Relaxed structures from a DFT study of O on N's site next to interstitial H in AlN (P63mc)

They can include metastable forms, forms that only their symmetry keeps from distorting, and reference structures, such as a clean host or a free molecule. Many lattices were held, and may come from another functional. Learned potentials proposed many of the starting structures, and made any amorphous part.

A supercell with the defect (36 Al, 1 H, 35 N and 1 O atoms), relaxed in r2SCAN:
73
Lattice="-7.7678 -2.6908 -4.9789 7.7678 2.6908 -4.9789 4.6607 -8.0725 4.9789" pbc="T T T"
N -1.558 -0.899 -8.076
N 1.549 -0.889 -8.058
Al -0.009 -1.817 -7.497
N -1.563 -4.515 -5.567
N 1.556 -4.489 -5.575
N 4.643 -4.461 -5.552
N -0.007 -1.881 -5.635
N -3.074 -1.78 -5.561
N 4.665 0.896 -5.575
N 3.052 -1.744 -5.546
Al 1.554 -6.269 -4.989
Al 4.659 -6.264 -4.989
Al -3.094 -3.58 -4.974
Al -0.009 -3.618 -4.99
Al 3.086 -3.56 -4.97
Al 4.641 -0.894 -4.971
Al -1.459 -0.845 -4.972
Al 6.223 1.793 -4.987
Al 1.433 -0.88 -4.927
N -4.665 -6.266 -3.07
N -1.559 -6.273 -3.079
N 1.534 -6.274 -3.103
N 4.664 -6.289 -3.081
N 7.787 -6.267 -3.091
N -3.113 -3.587 -3.072
N -0.003 -3.586 -3.084
N 3.113 -3.597 -3.067
N 6.209 -3.597 -3.073
N -1.553 -0.899 -3.056
N 4.669 -0.898 -3.072
N 7.766 -0.917 -3.101
N 1.592 -0.913 -3.024
Al 6.237 -7.163 -2.596
Al -3.113 -7.15 -2.471
Al -0.012 -7.172 -2.497
Al 3.083 -7.174 -2.52
Al -4.672 -4.474 -2.472
Al -1.558 -4.481 -2.491
Al 1.549 -4.485 -2.492
Al 4.66 -4.504 -2.472
Al 7.773 -4.476 -2.501
Al -3.095 -1.796 -2.5
Al 0.006 -1.795 -2.477
Al 3.131 -1.808 -2.468
Al 6.216 -1.802 -2.488
Al 9.321 -1.792 -2.495
Al 4.67 0.894 -2.478
N 3.031 -7.141 -0.658
O 6.345 -7.101 -0.717
N -1.54 -9.862 -0.564
N -0.022 -7.171 -0.599
N 4.671 -4.563 -0.569
N -1.571 -4.481 -0.591
N 1.547 -4.476 -0.595
N 7.769 -4.484 -0.601
N 10.875 -4.482 -0.583
N 0.006 -1.796 -0.582
N 3.129 -1.811 -0.571
Al 0.033 -8.96 -0.011
Al -1.568 -6.273 0.006
Al 1.529 -6.267 -0.017
Al 7.836 -6.243 -0.006
Al -0.008 -3.594 -0.009
Al 3.12 -3.613 0.008
Al 6.199 -3.612 0.004
Al 1.569 -0.909 -0.008
Al 4.616 -6.395 0.052
H 4.772 -8.01 0.512
N 1.558 -6.277 1.891
N 7.754 -6.289 1.878
N 4.667 -6.241 1.956
Al 3.11 -7.173 2.501
Al 6.208 -7.182 2.521

A supercell with the defect (36 Al, 1 H, 35 N and 1 O atoms), relaxed in HSE06:
73
Lattice="-7.7678 -2.6908 -4.9789 7.7678 2.6908 -4.9789 4.6607 -8.0725 4.9789" pbc="T T T"
N -1.558 -0.899 -8.076
N 1.548 -0.889 -8.058
Al -0.009 -1.817 -7.497
N -1.563 -4.515 -5.567
N 1.556 -4.489 -5.575
N 4.643 -4.46 -5.552
N -0.007 -1.879 -5.634
N -3.076 -1.781 -5.561
N 4.665 0.896 -5.575
N 3.052 -1.744 -5.546
Al 1.555 -6.269 -4.99
Al 4.658 -6.264 -4.99
Al -3.094 -3.58 -4.974
Al -0.009 -3.618 -4.991
Al 3.086 -3.56 -4.97
Al 4.642 -0.895 -4.971
Al -1.463 -0.847 -4.972
Al 6.224 1.793 -4.988
Al 1.435 -0.882 -4.927
N -4.666 -6.266 -3.069
N -1.559 -6.272 -3.079
N 1.534 -6.274 -3.103
N 4.664 -6.289 -3.082
N 7.787 -6.267 -3.091
N -3.113 -3.587 -3.072
N -0.003 -3.586 -3.084
N 3.113 -3.598 -3.067
N 6.209 -3.597 -3.073
N -1.554 -0.9 -3.057
N 4.669 -0.899 -3.072
N 7.766 -0.917 -3.1
N 1.594 -0.914 -3.023
Al 6.236 -7.163 -2.596
Al -0.012 -7.172 -2.498
Al 3.084 -7.174 -2.52
Al -3.113 -7.149 -2.47
Al -4.672 -4.474 -2.473
Al -1.557 -4.481 -2.492
Al 1.549 -4.485 -2.493
Al 4.66 -4.504 -2.473
Al 7.773 -4.476 -2.502
Al -3.096 -1.796 -2.5
Al 0.007 -1.794 -2.479
Al 3.132 -1.809 -2.468
Al 6.216 -1.802 -2.488
Al 9.322 -1.793 -2.495
Al 4.67 0.894 -2.479
N 3.032 -7.143 -0.657
O 6.345 -7.101 -0.716
N -1.54 -9.862 -0.565
N -0.022 -7.171 -0.599
N 4.671 -4.563 -0.569
N -1.571 -4.481 -0.591
N 1.547 -4.476 -0.595
N 7.769 -4.484 -0.6
N 10.875 -4.482 -0.583
N 0.006 -1.796 -0.583
N 3.129 -1.811 -0.571
Al 0.032 -8.96 -0.012
Al -1.567 -6.272 0.006
Al 1.529 -6.267 -0.018
Al 7.836 -6.243 -0.006
Al -0.008 -3.593 -0.009
Al 3.12 -3.613 0.007
Al 6.199 -3.612 0.004
Al 1.569 -0.91 -0.009
Al 4.615 -6.393 0.053
H 4.774 -8.009 0.527
N 1.558 -6.277 1.891
N 7.754 -6.289 1.877
N 4.667 -6.238 1.957
Al 3.111 -7.173 2.499
Al 6.207 -7.182 2.52

A supercell with the defect (36 Al, 1 H, 35 N and 1 O atoms), relaxed in PBEsol:
73
Lattice="-7.7678 -2.6908 -4.9789 7.7678 2.6908 -4.9789 4.6607 -8.0725 4.9789" pbc="T T T"
N -1.559 -0.899 -8.078
N 1.548 -0.891 -8.059
Al -0.01 -1.817 -7.5
N -1.563 -4.514 -5.567
N 1.557 -4.488 -5.575
N 4.642 -4.458 -5.55
N -0.006 -1.879 -5.636
N -3.072 -1.779 -5.56
N 4.664 0.894 -5.575
N 3.051 -1.742 -5.546
Al 1.554 -6.269 -4.991
Al 4.658 -6.263 -4.992
Al -3.093 -3.579 -4.974
Al -0.009 -3.618 -4.991
Al 3.086 -3.558 -4.97
Al 4.642 -0.895 -4.971
Al -1.462 -0.847 -4.973
Al 6.223 1.793 -4.99
Al 1.437 -0.88 -4.929
N -4.666 -6.265 -3.069
N -1.559 -6.272 -3.079
N 1.533 -6.274 -3.104
N 4.662 -6.288 -3.083
N 7.787 -6.267 -3.091
N -3.114 -3.588 -3.072
N -0.002 -3.585 -3.084
N 3.114 -3.598 -3.067
N 6.209 -3.597 -3.072
N -1.555 -0.901 -3.056
N 4.67 -0.898 -3.072
N 7.766 -0.918 -3.102
N 1.596 -0.915 -3.022
Al 6.234 -7.164 -2.6
Al -0.013 -7.173 -2.498
Al 3.083 -7.174 -2.523
Al -3.113 -7.146 -2.469
Al -4.673 -4.474 -2.473
Al -1.557 -4.48 -2.492
Al 1.549 -4.485 -2.494
Al 4.66 -4.504 -2.473
Al 7.773 -4.475 -2.502
Al -3.097 -1.797 -2.499
Al 0.007 -1.794 -2.481
Al 3.135 -1.81 -2.466
Al 6.217 -1.802 -2.488
Al 9.322 -1.792 -2.496
Al 4.67 0.894 -2.479
N 3.033 -7.142 -0.658
O 6.339 -7.104 -0.715
N -1.539 -9.862 -0.563
N -0.023 -7.17 -0.599
N 4.672 -4.565 -0.569
N -1.571 -4.481 -0.592
N 1.548 -4.475 -0.595
N 7.768 -4.483 -0.601
N 10.875 -4.482 -0.584
N 0.007 -1.796 -0.583
N 3.132 -1.812 -0.569
Al 0.033 -8.96 -0.012
Al -1.567 -6.272 0.006
Al 1.529 -6.266 -0.018
Al 7.834 -6.244 -0.005
Al -0.007 -3.593 -0.011
Al 3.122 -3.614 0.007
Al 6.199 -3.612 0.003
Al 1.57 -0.911 -0.01
Al 4.618 -6.392 0.051
H 4.764 -8.015 0.549
N 1.559 -6.277 1.89
N 7.753 -6.29 1.879
N 4.668 -6.236 1.959
Al 3.111 -7.173 2.497
Al 6.206 -7.183 2.52

A supercell with the defect (36 Al, 1 H, 35 N and 1 O atoms), relaxed in RPBE:
73
Lattice="-7.7678 -2.6908 -4.9789 7.7678 2.6908 -4.9789 4.6607 -8.0725 4.9789" pbc="T T T"
N -1.559 -0.899 -8.078
N 1.548 -0.891 -8.059
Al -0.01 -1.817 -7.501
N -1.563 -4.515 -5.566
N 1.557 -4.488 -5.575
N 4.642 -4.458 -5.55
N -0.007 -1.88 -5.636
N -3.072 -1.779 -5.56
N 4.665 0.894 -5.574
N 3.05 -1.742 -5.545
Al 1.554 -6.269 -4.991
Al 4.658 -6.262 -4.992
Al -3.093 -3.579 -4.974
Al -0.009 -3.619 -4.99
Al 3.086 -3.557 -4.97
Al 4.641 -0.895 -4.971
Al -1.461 -0.847 -4.973
Al 6.224 1.793 -4.99
Al 1.435 -0.88 -4.927
N -4.666 -6.265 -3.069
N -1.559 -6.272 -3.079
N 1.532 -6.274 -3.103
N 4.662 -6.288 -3.083
N 7.787 -6.267 -3.091
N -3.114 -3.588 -3.071
N -0.002 -3.585 -3.084
N 3.114 -3.598 -3.067
N 6.209 -3.597 -3.071
N -1.556 -0.901 -3.055
N 4.67 -0.898 -3.072
N 7.766 -0.918 -3.102
N 1.597 -0.915 -3.021
Al 6.234 -7.164 -2.603
Al -0.013 -7.172 -2.498
Al 3.083 -7.174 -2.523
Al -3.113 -7.146 -2.469
Al -4.673 -4.474 -2.473
Al -1.557 -4.48 -2.492
Al 1.549 -4.485 -2.494
Al 4.66 -4.504 -2.472
Al 7.773 -4.475 -2.502
Al -3.097 -1.797 -2.499
Al 0.007 -1.793 -2.48
Al 3.135 -1.811 -2.467
Al 6.217 -1.802 -2.488
Al 9.322 -1.792 -2.496
Al 4.67 0.894 -2.478
N 3.031 -7.142 -0.659
O 6.34 -7.103 -0.716
N -1.539 -9.862 -0.562
N -0.023 -7.17 -0.598
N 4.672 -4.567 -0.568
N -1.571 -4.481 -0.592
N 1.548 -4.475 -0.595
N 7.768 -4.483 -0.6
N 10.875 -4.482 -0.584
N 0.007 -1.796 -0.583
N 3.132 -1.812 -0.569
Al 0.034 -8.96 -0.013
Al -1.567 -6.272 0.006
Al 1.529 -6.266 -0.018
Al 7.837 -6.242 -0.004
Al -0.008 -3.593 -0.011
Al 3.122 -3.614 0.007
Al 6.199 -3.613 0.003
Al 1.57 -0.911 -0.011
Al 4.617 -6.394 0.053
H 4.766 -8.014 0.539
N 1.559 -6.277 1.89
N 7.753 -6.29 1.88
N 4.668 -6.236 1.96
Al 3.112 -7.173 2.497
Al 6.207 -7.183 2.521
